Relaxed structures from a DFT study of hexafluoroacetylacetone (enol) adsorbed on bare NiAl(110)

They can include metastable forms and reference structures, such as a clean host or a free molecule. Learned potentials proposed many of the starting structures, and made any amorphous part.

A slab (Al32C5F6H2Ni32O2), relaxed in r2SCAN+rVV10 with the first 32 atoms held:
79
Lattice="11.4299 0 0 -5.7149 8.0822 0 0 0 27" pbc="T T F"
Al 1.429 0 5
Al 4.286 0 5
Al 7.144 0 5
Al 10.001 0 5
Ni 0 2.021 5
Ni 2.857 2.021 5
Ni 5.715 2.021 5
Ni 8.572 2.021 5
Al -1.429 4.041 5
Al 1.429 4.041 5
Al 4.286 4.041 5
Al 7.144 4.041 5
Ni -2.857 6.062 5
Ni 0 6.062 5
Ni 2.857 6.062 5
Ni 5.715 6.062 5
Ni 0 0 7.021
Ni 2.857 0 7.021
Ni 5.715 0 7.021
Ni 8.572 0 7.021
Al -1.429 2.021 7.021
Al 1.429 2.021 7.021
Al 4.286 2.021 7.021
Al 7.144 2.021 7.021
Ni -2.857 4.041 7.021
Ni 0 4.041 7.021
Ni 2.857 4.041 7.021
Ni 5.715 4.041 7.021
Al -4.286 6.062 7.021
Al -1.429 6.062 7.021
Al 1.429 6.062 7.021
Al 4.286 6.062 7.021
Al 4.306 0.018 8.98
Al 7.163 0.013 9.016
Ni 2.846 2.032 9.046
Ni 5.743 2.031 9.006
Al 7.148 4.047 9.005
Ni 2.858 6.018 9.046
Ni 5.704 6.048 8.994
Ni -2.866 6.069 8.986
Ni 0.005 6.061 9.035
Al -4.306 8.076 9.009
Al 4.268 8.068 9
Ni 8.601 2.031 9.052
Al 1.401 4.03 9.092
Al 4.273 4.034 9.074
Al -1.416 4.054 9.067
Ni -0.048 2.034 9.168
Ni -2.803 8.08 10.845
Ni 5.722 0.037 10.904
Ni 8.602 0.019 10.936
Ni 5.786 4.059 10.925
Ni 8.518 4.07 10.907
Ni 5.65 8.05 10.879
Al 1.482 1.866 11.095
Al 4.342 2.034 11.087
Ni 2.801 4.008 11.101
Ni -0.103 4.304 11.148
Al 4.291 6.045 11.144
Al -4.3 6.113 11.126
Al -1.491 6.171 11.081
Al 1.448 6.179 11.066
Al 7.153 2.019 11.151
Al 9.988 1.995 11.378
C 2.064 3.525 12.912
O 1.696 2.091 12.963
C -0.516 3.814 13.043
C 0.821 4.332 13.003
O -0.811 2.465 13.051
H 0.801 1.994 13.39
H 0.95 5.302 13.481
F -2.743 4.238 13.79
F -1.348 5.905 13.859
F 4.081 2.991 14.048
C -1.457 4.558 13.976
C 2.974 3.743 14.107
F 3.346 5.032 14.204
F -1.156 4.253 15.248
F 2.345 3.424 15.259

A slab (Al32C5F6H2Ni32O2), relaxed in r2SCAN+rVV10 with the first 32 atoms held:
79
Lattice="11.4299 0 0 -5.7149 8.0822 0 0 0 27" pbc="T T F"
Al 1.429 0 5
Al 4.286 0 5
Al 7.144 0 5
Al 10.001 0 5
Ni 0 2.021 5
Ni 2.857 2.021 5
Ni 5.715 2.021 5
Ni 8.572 2.021 5
Al -1.429 4.041 5
Al 1.429 4.041 5
Al 4.286 4.041 5
Al 7.144 4.041 5
Ni -2.857 6.062 5
Ni 0 6.062 5
Ni 2.857 6.062 5
Ni 5.715 6.062 5
Ni 0 0 7.021
Ni 2.857 0 7.021
Ni 5.715 0 7.021
Ni 8.572 0 7.021
Al -1.429 2.021 7.021
Al 1.429 2.021 7.021
Al 4.286 2.021 7.021
Al 7.144 2.021 7.021
Ni -2.857 4.041 7.021
Ni 0 4.041 7.021
Ni 2.857 4.041 7.021
Ni 5.715 4.041 7.021
Al -4.286 6.062 7.021
Al -1.429 6.062 7.021
Al 1.429 6.062 7.021
Al 4.286 6.062 7.021
Ni 5.748 2.001 9.006
Ni 8.593 2.007 9.046
Al -1.453 4.047 8.995
Al 1.41 4.046 9.018
Al 4.313 4.016 8.982
Al 7.163 4.025 9.017
Ni -2.854 6.101 9.045
Ni -0.02 6.068 9.005
Ni 2.852 6.051 8.983
Ni 5.722 6.062 9.046
Al 1.434 8.068 9.013
Al 1.4 0.006 9.09
Al 4.278 0.004 9.069
Ni 2.844 2.003 9.057
Al 4.296 8.068 9.056
Ni -0.041 2.002 9.159
Ni 2.933 4.039 10.848
Ni -2.835 4.008 10.939
Ni 5.725 3.988 10.911
Ni -0.09 4.061 10.876
Ni 2.826 8.039 10.915
Ni 0.07 8.055 10.93
Al 4.345 1.987 11.091
Al 1.48 2.19 11.1
Al 4.231 5.943 11.075
Al 7.163 5.932 11.073
Al 1.41 6 11.123
Ni 5.595 7.832 11.144
Ni -2.911 8.061 11.086
Al 7.163 2.004 11.161
Al -1.431 6.061 11.158
Al 9.981 2.021 11.319
C 2.086 0.576 12.895
O 1.68 1.93 12.87
C 10.972 0.154 13.023
C -4.81 7.772 12.971
O -0.754 1.561 13.158
H 0.173 1.972 13.278
H -4.642 6.803 13.443
F 4.433 6.165 13.827
F 3.066 7.856 13.87
F 4.118 1.167 13.976
C 4.351 7.506 13.991
C 3.03 0.383 14.068
F -2.269 7.19 14.182
F 2.419 0.7 15.228
F 4.713 7.769 15.256

A slab (Al32C5F6H2Ni32O2), relaxed in r2SCAN+rVV10 with the first 32 atoms held:
79
Lattice="11.4299 0 0 -5.7149 8.0822 0 0 0 27" pbc="T T F"
Al 1.429 0 5
Al 4.286 0 5
Al 7.144 0 5
Al 10.001 0 5
Ni 0 2.021 5
Ni 2.857 2.021 5
Ni 5.715 2.021 5
Ni 8.572 2.021 5
Al -1.429 4.041 5
Al 1.429 4.041 5
Al 4.286 4.041 5
Al 7.144 4.041 5
Ni -2.857 6.062 5
Ni 0 6.062 5
Ni 2.857 6.062 5
Ni 5.715 6.062 5
Ni 0 0 7.021
Ni 2.857 0 7.021
Ni 5.715 0 7.021
Ni 8.572 0 7.021
Al -1.429 2.021 7.021
Al 1.429 2.021 7.021
Al 4.286 2.021 7.021
Al 7.144 2.021 7.021
Ni -2.857 4.041 7.021
Ni 0 4.041 7.021
Ni 2.857 4.041 7.021
Ni 5.715 4.041 7.021
Al -4.286 6.062 7.021
Al -1.429 6.062 7.021
Al 1.429 6.062 7.021
Al 4.286 6.062 7.021
Al 7.147 0.005 8.997
Al 9.982 0.001 9.023
Ni 5.738 2.023 8.98
Ni 8.567 2.03 8.992
Al -1.421 4.04 8.993
Al 1.419 4.031 9.018
Al 4.277 4.04 8.989
Al 7.153 4.053 9.018
Ni 0.017 6.061 8.997
Ni 2.826 6.061 8.974
Al 4.295 0.007 9.052
Ni 0.012 1.995 9.089
Ni 2.826 1.994 9.124
Ni -2.852 6.099 9.106
Ni 5.723 6.085 9.077
Al -4.276 8.081 9.182
Ni 5.813 0.008 10.916
Ni -2.816 4.044 10.892
Ni -0.016 4.032 10.91
Ni 2.858 4.035 10.882
Ni 5.684 4.049 10.875
Ni 2.784 8.08 10.915
Ni 11.232 0.014 10.997
Al 4.371 2.063 11.068
Al 7.159 2.059 11.136
Al 9.933 2.051 11.112
Al -1.345 6.024 11.087
Al 4.186 6.025 11.063
Ni 3.083 0.009 11.174
Al 1.429 6.03 11.159
Al 7.147 5.97 11.162
Al 1.398 2.095 11.296
O 1.679 1.626 13.029
O 5.807 7.645 12.993
C 2.72 0.734 13.087
C -4.506 6.734 13.052
C -3.195 7.417 13.096
H 0.384 0.415 13.386
F 4.309 2.438 13.617
H -2.405 6.829 13.55
C 3.821 1.231 14.01
F 4.862 0.392 14.09
F 5.551 5.148 14.137
C 6.713 5.813 14.229
F 7.705 4.907 14.309
F 3.333 1.402 15.242
F 6.687 6.485 15.402

A slab (Al32C5F6H2Ni32O2), relaxed in rev-vdW-DF2 with the first 32 atoms held:
79
Lattice="11.5225 0 0 -5.7612 8.1476 0 0 0 27.2187" pbc="T T F"
Al 1.441 0 5.04
Al 4.321 0 5.04
Al 7.202 0 5.04
Al 10.082 0 5.04
Ni 0 2.037 5.04
Ni 2.88 2.037 5.04
Ni 5.761 2.037 5.04
Ni 8.641 2.037 5.04
Al -1.441 4.074 5.04
Al 1.441 4.074 5.04
Al 4.321 4.074 5.04
Al 7.202 4.074 5.04
Ni -2.88 6.111 5.04
Ni 0 6.111 5.04
Ni 2.88 6.111 5.04
Ni 5.761 6.111 5.04
Ni 0 0 7.078
Ni 2.88 0 7.078
Ni 5.761 0 7.078
Ni 8.641 0 7.078
Al -1.441 2.037 7.078
Al 1.441 2.037 7.078
Al 4.321 2.037 7.078
Al 7.202 2.037 7.078
Ni -2.88 4.074 7.078
Ni 0 4.074 7.078
Ni 2.88 4.074 7.078
Ni 5.761 4.074 7.078
Al -4.321 6.111 7.078
Al -1.441 6.111 7.078
Al 1.441 6.111 7.078
Al 4.321 6.111 7.078
Al 4.346 0.016 9.053
Al 7.223 0.013 9.09
Ni 2.868 2.046 9.117
Ni 5.79 2.046 9.079
Ni 8.668 2.047 9.115
Al -1.424 4.085 9.142
Al 7.204 4.08 9.076
Ni -2.886 6.117 9.055
Ni 0.009 6.103 9.108
Ni 2.881 6.061 9.117
Ni 5.745 6.095 9.064
Al -4.343 8.136 9.08
Al 4.299 8.132 9.073
Al 1.412 4.057 9.171
Al 4.305 4.063 9.153
Ni -0.054 2.051 9.26
Ni -2.824 8.138 10.928
Ni 5.773 0.04 10.997
Ni 8.676 0.021 11.031
Ni 5.835 4.089 11.016
Ni 8.59 4.097 10.989
Ni 5.69 8.105 10.969
Al 1.498 1.869 11.181
Al 4.375 2.049 11.192
Ni 2.817 4.03 11.197
Ni -0.108 4.343 11.246
Al 4.323 6.085 11.248
Al -4.333 6.157 11.228
Al -1.505 6.221 11.184
Al 1.463 6.231 11.156
Al 7.218 2.036 11.256
Al 10.071 2.01 11.487
C 2.065 3.539 13.026
O 1.692 2.101 13.065
C 0.826 4.355 13.12
O -0.809 2.483 13.175
C -0.516 3.844 13.166
H 0.762 2.013 13.463
H 0.964 5.336 13.591
F -2.756 4.266 13.928
F -1.356 5.955 13.963
C -1.46 4.595 14.101
F 4.106 2.993 14.151
C 2.989 3.754 14.219
F 3.369 5.054 14.315
F 2.369 3.435 15.39
F -1.147 4.31 15.387

A slab (Al32C5F6H2Ni32O2), relaxed in vdW-DF2 with the first 32 atoms held:
79
Lattice="11.7522 0 0 -5.8761 8.3101 0 0 0 27.7614" pbc="T T F"
Al 1.469 0 5.141
Al 4.407 0 5.141
Al 7.346 0 5.141
Al 10.283 0 5.141
Ni 0 2.078 5.141
Ni 2.938 2.078 5.141
Ni 5.876 2.078 5.141
Ni 8.814 2.078 5.141
Al -1.469 4.155 5.141
Al 1.469 4.155 5.141
Al 4.407 4.155 5.141
Al 7.346 4.155 5.141
Ni -2.938 6.233 5.141
Ni 0 6.233 5.141
Ni 2.938 6.233 5.141
Ni 5.876 6.233 5.141
Ni 0 0 7.219
Ni 2.938 0 7.219
Ni 5.876 0 7.219
Ni 8.814 0 7.219
Al -1.469 2.078 7.219
Al 1.469 2.078 7.219
Al 4.407 2.078 7.219
Al 7.346 2.078 7.219
Ni -2.938 4.155 7.219
Ni 0 4.155 7.219
Ni 2.938 4.155 7.219
Ni 5.876 4.155 7.219
Al -4.407 6.233 7.219
Al -1.469 6.233 7.219
Al 1.469 6.233 7.219
Al 4.407 6.233 7.219
Al 4.437 0.01 9.236
Ni 5.903 2.085 9.24
Ni -2.941 6.227 9.215
Ni 5.85 6.21 9.232
Al 7.37 0.018 9.275
Ni 2.913 2.083 9.298
Ni 8.845 2.092 9.277
Al 7.336 4.159 9.259
Ni 0.021 6.217 9.277
Ni 2.941 6.179 9.277
Al -4.432 8.283 9.262
Al 4.385 8.292 9.256
Al 1.442 4.133 9.39
Al 4.376 4.138 9.355
Al -1.438 4.162 9.362
Ni -0.051 2.092 9.473
Ni -2.879 8.274 11.149
Ni 5.893 0.037 11.228
Ni 8.73 4.164 11.206
Ni 5.804 8.245 11.199
Ni 8.857 0.023 11.263
Ni 5.934 4.16 11.251
Al 1.532 1.855 11.416
Al 4.471 2.072 11.4
Al -1.545 6.333 11.395
Al 1.52 6.378 11.361
Al 7.356 2.069 11.488
Ni 2.869 4.102 11.475
Ni -0.07 4.493 11.522
Al 4.409 6.198 11.486
Al -4.423 6.264 11.46
Al 10.255 2.022 11.732
O 1.78 2.102 13.327
O -0.868 2.514 13.408
C 2.077 3.595 13.37
C -0.517 3.839 13.583
C 0.801 4.34 13.566
H 0.987 1.888 13.874
H 0.927 5.32 14.012
F -2.816 4.311 14.207
F 4.182 3.066 14.441
C -1.505 4.579 14.495
F -1.349 5.953 14.46
C 3.02 3.782 14.56
F 3.357 5.108 14.714
F 2.439 3.379 15.753
F -1.303 4.191 15.8
